Relaxed structures from a DFT study of Co substituting for Si at the asymmetric 61.9° grain boundary (1 -5 5)/(-7 -1 1) (Σ17) in fluorite CoSi2

They can include metastable forms and reference structures, such as a clean host or a free molecule. Learned potentials proposed many of the starting structures, and made any amorphous part.

A form of the boundary (Co82Si152), relaxed in r2SCAN:
234
Lattice="7.5173 0 -0.0008 1.8793 13.4211 -0.0107 -3.7792 5.6549 29.0858" pbc="T T T"
Si 3.756 1.281 0.239
Si 7.522 1.272 0.233
Co 5.644 2.647 0.331
Co 1.878 2.649 0.362
Si 3.763 3.989 0.679
Si 7.52 3.993 0.674
Si 3.757 6.586 0.932
Si 7.52 6.578 0.928
Co 5.643 7.937 1.045
Co 1.877 7.939 1.065
Si 3.757 9.217 1.3
Si 7.521 9.221 1.281
Si 3.746 11.716 1.794
Si 7.531 11.718 1.782
Si 5.641 0.953 1.923
Co 1.88 12.989 1.921
Co 5.639 13.013 1.866
Si 1.879 0.961 1.967
Si 1.885 3.737 2.397
Si 5.643 3.732 2.369
Co 7.514 5.147 2.802
Co 3.77 5.156 2.799
Si 1.881 6.474 2.826
Si 5.642 6.476 2.794
Si 5.644 9.031 2.931
Si 1.873 9.03 2.971
Si 5.637 11.552 3.56
Si 1.882 11.52 3.738
Co 3.775 9.988 3.82
Co 7.496 10.006 3.83
Co 5.634 2.01 3.902
Si 1.887 14.113 3.895
Si 5.644 14.085 3.876
Co 1.899 2.016 3.978
Si 0.001 3.231 4.064
Si 3.772 3.245 4.057
Si 3.781 6.647 4.543
Si 7.497 6.647 4.543
Co 1.879 7.921 4.837
Co 5.636 8.049 4.86
Co -0.023 4.737 5.674
Co 3.795 4.737 5.676
Co 5.636 12.531 5.653
Co 1.906 12.753 5.731
Si 3.793 14.011 5.704
Si 7.497 14.082 5.676
Si 5.648 3.356 5.779
Si 1.885 3.474 5.776
Si 5.627 10.241 5.786
Co 1.876 10.288 5.806
Si 1.883 5.983 6.113
Si 5.643 6.036 6.119
Si 3.643 8.794 6.116
Si 7.62 8.797 6.11
Si 7.629 11.584 6.62
Si 3.635 11.569 6.67
Co 5.633 8.38 7.32
Co 1.87 8.065 7.391
Si 5.715 13.921 7.446
Si 1.693 14.008 7.495
Co 5.568 2.03 7.554
Si 1.879 2.232 7.775
Si -0.149 4.15 7.837
Si 3.86 4.123 7.842
Co 5.632 11.601 7.946
Co 1.849 11.777 8.092
Si 5.623 6.222 8.447
Si 1.862 6.07 8.524
Si -0.016 7.888 8.728
Si 3.75 7.885 8.725
Co 3.729 2.104 9.022
Co 0.001 2.166 9.002
Si 1.864 9.668 9.108
Si 5.627 9.669 9.194
Co 5.619 3.884 9.383
Si 3.75 11.478 9.407
Si 7.494 11.47 9.417
Co 3.78 5.686 9.649
Co -0.056 5.696 9.655
Si 5.625 13.262 9.841
Si 1.869 13.297 9.872
Si 7.513 15.111 10.266
Si 3.737 15.211 10.325
Co -0.005 9.392 10.435
Co 3.737 9.398 10.426
Si 0.071 3.648 10.742
Si 3.656 3.628 10.728
Si 1.866 5.46 11.026
Si 5.621 5.534 11.081
Co 7.493 13.027 11.123
Co 3.755 13.058 11.106
Si -0.009 7.303 11.378
Si 3.741 7.303 11.372
Si 1.87 9.145 11.733
Si 5.62 9.146 11.74
Co 5.623 3.38 11.903
Co 1.865 3.358 12.027
Si -0.005 10.958 12.116
Si 3.741 10.973 12.107
Si 1.866 12.795 12.455
Si 5.621 12.805 12.468
Co 1.867 7.029 12.673
Co 5.623 7.061 12.695
Si 3.749 14.623 12.848
Si 7.501 14.641 12.815
Si -0.043 3.087 13.272
Si 3.772 3.092 13.274
Co 1.871 10.711 13.422
Co 5.623 10.714 13.41
Si 5.625 4.94 13.634
Si 1.87 4.946 13.669
Si -0.012 6.774 13.995
Si 3.744 6.773 13.994
Co 1.848 14.379 14.132
Co 5.643 14.386 14.143
Si 1.868 8.606 14.364
Si 5.627 8.622 14.382
Si -0.013 10.432 14.708
Si 3.747 10.447 14.727
Co -0.029 4.667 14.947
Co 3.766 4.675 14.959
Si 1.871 12.28 15.096
Si 5.626 12.279 15.095
Si 3.744 14.107 15.421
Si -0.011 14.113 15.456
Co -0.009 8.339 15.68
Co 3.743 8.343 15.669
Si 1.842 15.961 15.816
Si 5.658 15.967 15.819
Si 1.866 4.43 16.243
Si -1.887 4.413 16.276
Co -0.008 11.993 16.396
Co 3.747 12.024 16.418
Si -0.007 6.248 16.623
Si 3.748 6.259 16.636
Si 1.873 8.08 16.984
Si 5.62 8.095 16.975
Co 3.749 15.696 17.064
Co -0.009 15.674 17.187
Si -0.006 9.907 17.35
Si 3.745 9.908 17.358
Si 1.873 11.75 17.719
Si 5.623 11.75 17.713
Co -1.878 6.026 17.968
Co 1.859 5.995 17.985
Si -0.006 13.52 18.009
Si 3.749 13.593 18.064
Si 5.543 15.405 18.349
Si 1.958 15.425 18.363
Co 1.877 9.655 18.664
Co 5.619 9.661 18.655
Si 1.877 3.842 18.766
Si -1.899 3.942 18.824
Si -0.011 5.791 19.249
Si 3.745 5.757 19.219
Co 1.834 13.368 19.441
Co 5.67 13.357 19.435
Si -1.88 7.583 19.674
Si 1.864 7.575 19.684
Co -0.005 15.169 19.707
Si -0.013 9.385 19.897
Si 3.75 9.385 19.982
Co 1.885 16.95 20.069
Co 5.613 16.887 20.089
Si 1.864 11.168 20.365
Si 5.631 11.165 20.363
Si -0.008 12.832 20.644
Si 3.752 12.983 20.566
Co 3.765 7.276 20.999
Co -0.018 7.452 21.144
Si 1.754 14.93 21.248
Si 5.764 14.904 21.254
Si 3.736 16.821 21.316
Co 0.047 17.023 21.536
Si 3.921 5.045 21.595
Si -0.101 5.132 21.645
Co 3.745 10.988 21.7
Co -0.019 10.673 21.771
Si 1.98 7.484 22.42
Si -2.015 7.469 22.47
Si -2.006 10.256 22.981
Si 1.971 10.259 22.974
Si -0.029 13.017 22.971
Si 3.731 13.07 22.977
Si -0.013 8.812 23.305
Co 3.738 8.765 23.285
Si 3.729 15.579 23.314
Si -0.034 15.697 23.311
Si -1.883 4.971 23.415
Si 1.821 5.042 23.386
Co 3.708 6.301 23.359
Co -0.022 6.523 23.437
Co 1.819 14.316 23.415
Co 5.638 14.316 23.417
Co -0.021 11.004 24.231
Co 3.735 11.132 24.253
Si -1.883 12.406 24.548
Si 1.834 12.406 24.548
Si 1.843 15.809 25.034
Si 5.613 15.822 25.027
Co 3.715 17.037 25.112
Si 3.728 4.941 25.196
Si -0.03 4.968 25.215
Co -0.02 17.044 25.188
Co -1.882 9.048 25.261
Co 1.84 9.065 25.271
Si 3.733 7.533 25.352
Si -0.023 7.501 25.531
Si 3.741 10.023 26.119
Si -0.029 10.022 26.16
Si -0.028 12.578 26.297
Si 3.734 12.579 26.265
Co -1.9 13.906 26.288
Co 1.844 13.897 26.292
Si -0.028 15.322 26.722
Si 3.73 15.316 26.694
Si 3.735 18.092 27.124
Co -0.025 6.04 27.224
Co 3.734 6.064 27.169
Si -0.027 18.101 27.167
Si -1.916 7.335 27.309
Si 1.868 7.337 27.297
Si -1.907 9.832 27.809
Si 1.857 9.836 27.791
Co -0.029 11.116 28.045
Co 3.738 11.114 28.026
Si -1.906 12.475 28.163
Si 1.857 12.467 28.159
Si -1.905 15.06 28.417
Si 1.851 15.064 28.412
Co 3.736 16.404 28.729
Co -0.03 16.406 28.759
Si -1.908 17.782 28.857
Si 1.858 17.772 28.852

A form of the boundary (Co82Si152), relaxed in r2SCAN:
234
Lattice="7.5173 0 0.0004 1.8793 13.4211 -0.0146 -3.7838 5.6651 29.0859" pbc="T T T"
Si 3.756 1.28 0.239
Si 7.522 1.271 0.234
Co 5.644 2.647 0.332
Co 1.878 2.648 0.363
Si 3.763 3.989 0.679
Si 7.52 3.994 0.675
Si 3.757 6.586 0.932
Si 7.52 6.578 0.928
Co 5.643 7.938 1.045
Co 1.877 7.939 1.064
Si 3.757 9.218 1.299
Si 7.521 9.221 1.281
Si 3.746 11.716 1.794
Si 7.53 11.717 1.782
Si 5.641 0.953 1.924
Co 1.88 12.989 1.921
Co 5.639 13.013 1.867
Si 1.879 0.961 1.968
Si 1.884 3.738 2.398
Si 5.642 3.732 2.369
Co 7.514 5.148 2.803
Co 3.77 5.157 2.799
Si 1.88 6.475 2.826
Si 5.642 6.476 2.794
Si 5.644 9.031 2.931
Si 1.874 9.03 2.971
Si 5.636 11.551 3.562
Si 1.881 11.521 3.738
Co 3.776 9.988 3.819
Co 7.495 10.004 3.831
Co 5.634 2.011 3.903
Si 1.886 14.114 3.894
Si 5.644 14.086 3.877
Co 1.899 2.017 3.979
Si 0 3.233 4.064
Si 3.771 3.246 4.058
Si 3.78 6.648 4.543
Si 7.497 6.648 4.544
Co 1.878 7.922 4.838
Co 5.635 8.051 4.86
Co -0.024 4.738 5.674
Co 3.795 4.738 5.677
Co 5.635 12.533 5.656
Co 1.905 12.754 5.731
Si 3.792 14.014 5.706
Si 7.497 14.083 5.677
Si 5.648 3.357 5.78
Si 1.885 3.475 5.777
Si 5.628 10.243 5.786
Co 1.877 10.289 5.805
Si 1.883 5.985 6.114
Si 5.643 6.037 6.121
Si 3.643 8.796 6.117
Si 7.621 8.798 6.112
Si 7.63 11.587 6.621
Si 3.634 11.571 6.671
Co 5.633 8.384 7.321
Co 1.87 8.066 7.391
Si 5.715 13.922 7.448
Si 1.693 14.009 7.495
Co 5.568 2.032 7.556
Si 1.879 2.233 7.776
Si 3.86 4.124 7.844
Si -0.151 4.15 7.836
Co 5.632 11.6 7.947
Co 1.848 11.778 8.092
Si 5.623 6.223 8.447
Si 1.862 6.071 8.525
Si -0.017 7.889 8.728
Si 3.75 7.886 8.727
Co 3.729 2.104 9.023
Co 0.001 2.167 9.002
Si 1.864 9.669 9.109
Si 5.627 9.669 9.196
Co 5.619 3.884 9.385
Si 3.75 11.479 9.408
Si 7.494 11.471 9.418
Co 3.78 5.686 9.65
Co -0.056 5.696 9.654
Si 5.625 13.262 9.842
Si 1.869 13.297 9.872
Si 7.513 15.112 10.268
Si 3.737 15.212 10.326
Co -0.005 9.393 10.436
Co 3.737 9.399 10.428
Si 0.071 3.649 10.742
Si 3.656 3.629 10.729
Si 1.866 5.461 11.026
Si 5.621 5.534 11.082
Co 7.493 13.028 11.124
Co 3.755 13.059 11.107
Si -0.009 7.303 11.377
Si 3.741 7.303 11.373
Si 1.87 9.146 11.733
Si 5.62 9.147 11.742
Co 5.623 3.381 11.905
Co 1.865 3.358 12.028
Si -0.005 10.959 12.116
Si 3.741 10.974 12.108
Si 1.866 12.795 12.455
Si 5.621 12.806 12.469
Co 1.867 7.029 12.673
Co 5.623 7.061 12.696
Si 3.749 14.624 12.849
Si 7.501 14.641 12.816
Si -0.043 3.087 13.272
Si 3.772 3.092 13.275
Co 1.871 10.711 13.422
Co 5.623 10.715 13.412
Si 5.625 4.941 13.635
Si 1.871 4.947 13.669
Si -0.012 6.775 13.995
Si 3.744 6.773 13.995
Co 1.848 14.379 14.132
Co 5.643 14.387 14.144
Si 1.868 8.607 14.364
Si 5.627 8.622 14.383
Si -0.013 10.432 14.709
Si 3.747 10.448 14.728
Co -0.029 4.668 14.947
Co 3.766 4.675 14.96
Si 1.871 12.281 15.097
Si 5.626 12.28 15.097
Si 3.744 14.108 15.422
Si -0.011 14.113 15.456
Co -0.009 8.339 15.68
Co 3.743 8.343 15.67
Si 1.842 15.962 15.817
Si 5.658 15.967 15.82
Si 1.866 4.43 16.243
Si -1.887 4.413 16.276
Co -0.008 11.993 16.396
Co 3.747 12.025 16.419
Si -0.007 6.249 16.623
Si 3.748 6.259 16.637
Si 1.873 8.08 16.984
Si 5.62 8.095 16.976
Co 3.749 15.696 17.064
Co -0.009 15.674 17.187
Si -0.006 9.907 17.35
Si 3.745 9.909 17.359
Si 1.874 11.751 17.719
Si 5.623 11.751 17.715
Co -1.878 6.026 17.968
Co 1.859 5.996 17.985
Si -0.006 13.52 18.01
Si 3.749 13.593 18.066
Si 5.543 15.406 18.35
Si 1.958 15.425 18.363
Co 1.877 9.655 18.664
Co 5.619 9.661 18.656
Si 1.877 3.842 18.766
Si -1.899 3.943 18.824
Si -0.011 5.792 19.249
Si 3.745 5.757 19.22
Co 1.834 13.368 19.442
Co 5.67 13.358 19.437
Si -1.88 7.583 19.674
Si 1.864 7.576 19.684
Co -0.005 15.17 19.707
Si -0.013 9.385 19.896
Si 3.75 9.385 19.983
Co 5.613 16.888 20.09
Co 1.885 16.951 20.069
Si 1.864 11.168 20.365
Si 5.631 11.166 20.364
Si -0.008 12.831 20.645
Si 3.752 12.983 20.567
Co 3.766 7.276 21
Co -0.018 7.454 21.145
Si 1.754 14.931 21.248
Si 5.765 14.904 21.256
Si 3.736 16.821 21.316
Co 0.046 17.022 21.536
Si 3.921 5.045 21.597
Si -0.101 5.132 21.644
Co 3.744 10.988 21.701
Co -0.019 10.671 21.771
Si 1.98 7.483 22.421
Si -2.016 7.468 22.471
Si -2.006 10.256 22.98
Si 1.971 10.259 22.974
Si -0.029 13.017 22.971
Si 3.731 13.069 22.978
Si -0.014 8.811 23.306
Co 3.737 8.765 23.287
Si 3.729 15.579 23.315
Si -0.033 15.697 23.312
Si -1.883 4.971 23.415
Si 1.822 5.041 23.386
Co 3.709 6.3 23.361
Co -0.021 6.521 23.436
Co 1.82 14.316 23.415
Co 5.638 14.316 23.418
Co -0.02 11.004 24.232
Co 3.736 11.132 24.254
Si -1.882 12.406 24.548
Si 1.834 12.407 24.549
Si 1.843 15.808 25.034
Si 5.614 15.822 25.028
Co 3.715 17.037 25.113
Si 3.728 4.941 25.198
Si -0.029 4.968 25.215
Co -0.02 17.043 25.189
Co -1.881 9.051 25.261
Co 1.838 9.066 25.273
Si 3.734 7.534 25.353
Si -0.022 7.503 25.53
Si 3.741 10.024 26.121
Si -0.029 10.023 26.161
Si -0.028 12.578 26.298
Si 3.734 12.58 26.266
Co -1.9 13.907 26.289
Co 1.844 13.897 26.293
Si -0.028 15.322 26.723
Si 3.73 15.316 26.694
Si 3.735 18.093 27.124
Co -0.025 6.042 27.225
Co 3.735 6.065 27.171
Si -0.027 18.102 27.168
Si -1.916 7.337 27.31
Si 1.869 7.339 27.298
Si -1.907 9.833 27.811
Si 1.857 9.837 27.793
Co -0.029 11.117 28.047
Co 3.738 11.115 28.028
Si -1.906 12.476 28.164
Si 1.857 12.468 28.16
Si -1.905 15.061 28.417
Si 1.851 15.065 28.413
Co 3.736 16.406 28.729
Co -0.03 16.407 28.76
Si -1.908 17.783 28.858
Si 1.858 17.774 28.853

The guest in the perfect crystal (Co49Si95), relaxed in r2SCAN:
144
Lattice="13.0204 0 0 -4.3401 12.2757 0 -4.3401 -6.1379 11.276" pbc="T T T"
Co 0.006 0.002 0.001
Co 6.513 0.007 0.004
Si 2.172 0.771 0.001
Si 8.681 0.771 0.001
Si 0.001 2.303 0.002
Co 8.678 3.068 0.004
Si 4.35 3.834 0.012
Si 10.849 3.834 0.003
Si 2.17 5.373 0.004
Si 8.682 5.371 0.003
Co -2.171 6.138 0.002
Si -0.002 6.91 0.004
Si 6.513 6.908 0.001
Si -2.167 8.44 0
Si 4.341 8.442 0.002
Co 0.003 9.211 0.001
Co 6.513 9.205 0.001
Si 2.176 9.981 0.001
Si 0.003 11.509 0.004
Si 6.515 11.508 0.005
Si 1.085 -0.765 1.881
Si 7.599 -0.768 1.886
Co 3.255 0.003 1.882
Co 9.769 0 1.882
Si -1.082 0.77 1.879
Si 5.427 0.77 1.879
Si 3.256 2.304 1.882
Si 9.768 2.301 1.886
Co -1.08 3.069 1.881
Co 5.427 3.07 1.884
Si 1.088 3.837 1.881
Si 7.597 3.838 1.879
Si -1.081 5.371 1.879
Si 5.424 5.372 1.882
Co 1.09 6.138 1.88
Co 7.595 6.14 1.882
Si -3.254 6.908 1.882
Si 3.26 6.907 1.882
Si 1.089 8.439 1.879
Si 7.595 8.442 1.882
Co -3.254 9.208 1.879
Co 3.259 9.206 1.88
Si -1.084 9.977 1.881
Si 5.428 9.974 1.879
Si 4.342 -0.767 3.761
Si 10.848 -0.766 3.76
Co -0.002 -0.003 3.768
Co 6.509 -0.001 3.76
Si 2.171 0.77 3.76
Si 8.679 0.772 3.755
Si 0.001 2.304 3.761
Si 6.514 2.301 3.764
Co 2.172 3.067 3.761
Co 8.684 3.074 3.761
Si -2.164 3.844 3.758
Si 4.342 3.837 3.762
Si 2.174 5.369 3.759
Si 8.681 5.371 3.762
Co -2.168 6.146 3.759
Co 4.345 6.139 3.762
Si -0.001 6.908 3.759
Si 6.512 6.907 3.761
Si -2.182 8.45 3.78
Si 4.34 8.44 3.761
Co -0.004 9.205 3.758
Co 6.515 9.211 3.769
Si -4.332 9.971 3.75
Si 2.169 9.971 3.759
Co 7.596 -3.067 5.643
Si 3.261 -2.304 5.627
Si 9.754 -2.304 5.641
Si 1.084 -0.769 5.642
Si 7.594 -0.766 5.638
Co -3.25 -0.002 5.64
Co 3.249 -0.004 5.645
Si -1.084 0.784 5.641
Si 5.424 0.769 5.638
Si -3.254 2.305 5.64
Si 3.258 2.303 5.641
Co -1.083 3.072 5.642
Co 5.427 3.071 5.643
Si 1.086 3.838 5.637
Si 7.597 3.841 5.638
Si -1.083 5.373 5.641
Si 5.426 5.37 5.642
Co -5.421 6.149 5.647
Co 1.088 6.139 5.635
Si -3.248 6.904 5.627
Si 3.259 6.909 5.638
Si -5.422 8.443 5.643
Si 1.086 8.44 5.64
Co 1.072 -3.057 5.665
Si 2.169 -3.834 7.52
Si 8.707 -3.823 7.519
Co -2.137 -3.053 7.519
Co 4.333 -3.065 7.519
Co 0.003 -2.301 7.52
Si 6.513 -2.299 7.519
Si -2.171 -0.764 7.52
Si 4.345 -0.766 7.519
Co -0.002 -0.033 7.518
Co 6.512 0.002 7.519
Si -4.337 0.77 7.518
Si 2.167 0.781 7.518
Si 0 2.275 7.519
Si 6.511 2.304 7.52
Co -4.337 3.071 7.519
Co 2.165 3.069 7.518
Si -2.168 3.839 7.518
Si 4.336 3.843 7.518
Si -4.337 5.369 7.521
Si 2.171 5.374 7.519
Co -2.173 6.148 7.52
Co 4.342 6.148 7.52
Si -6.52 6.907 7.52
Si 0.008 6.903 7.518
Si -1.081 -3.832 9.398
Si 5.427 -3.836 9.4
Co 1.074 -3.056 9.374
Co 7.597 -3.066 9.396
Si -3.265 -2.302 9.395
Si 3.264 -2.303 9.41
Si 1.084 -0.768 9.396
Si 7.595 -0.766 9.4
Co -3.248 0 9.398
Co 3.249 -0.003 9.392
Si -1.082 0.783 9.396
Si 5.424 0.769 9.399
Si -3.254 2.305 9.401
Si 3.257 2.304 9.399
Co -1.083 3.071 9.394
Co 5.427 3.071 9.396
Si -5.424 3.842 9.398
Si 1.086 3.837 9.399
Si -1.083 5.372 9.4
Si 5.427 5.372 9.399
Co -5.421 6.149 9.395
Co 1.088 6.138 9.402
Si -3.247 6.905 9.41
Si 3.258 6.909 9.4
Si 2.16 -3.826 11.26
Co -2.164 -3.062 11.27
Co 0 -0.003 11.27
Si 4.342 3.839 11.275
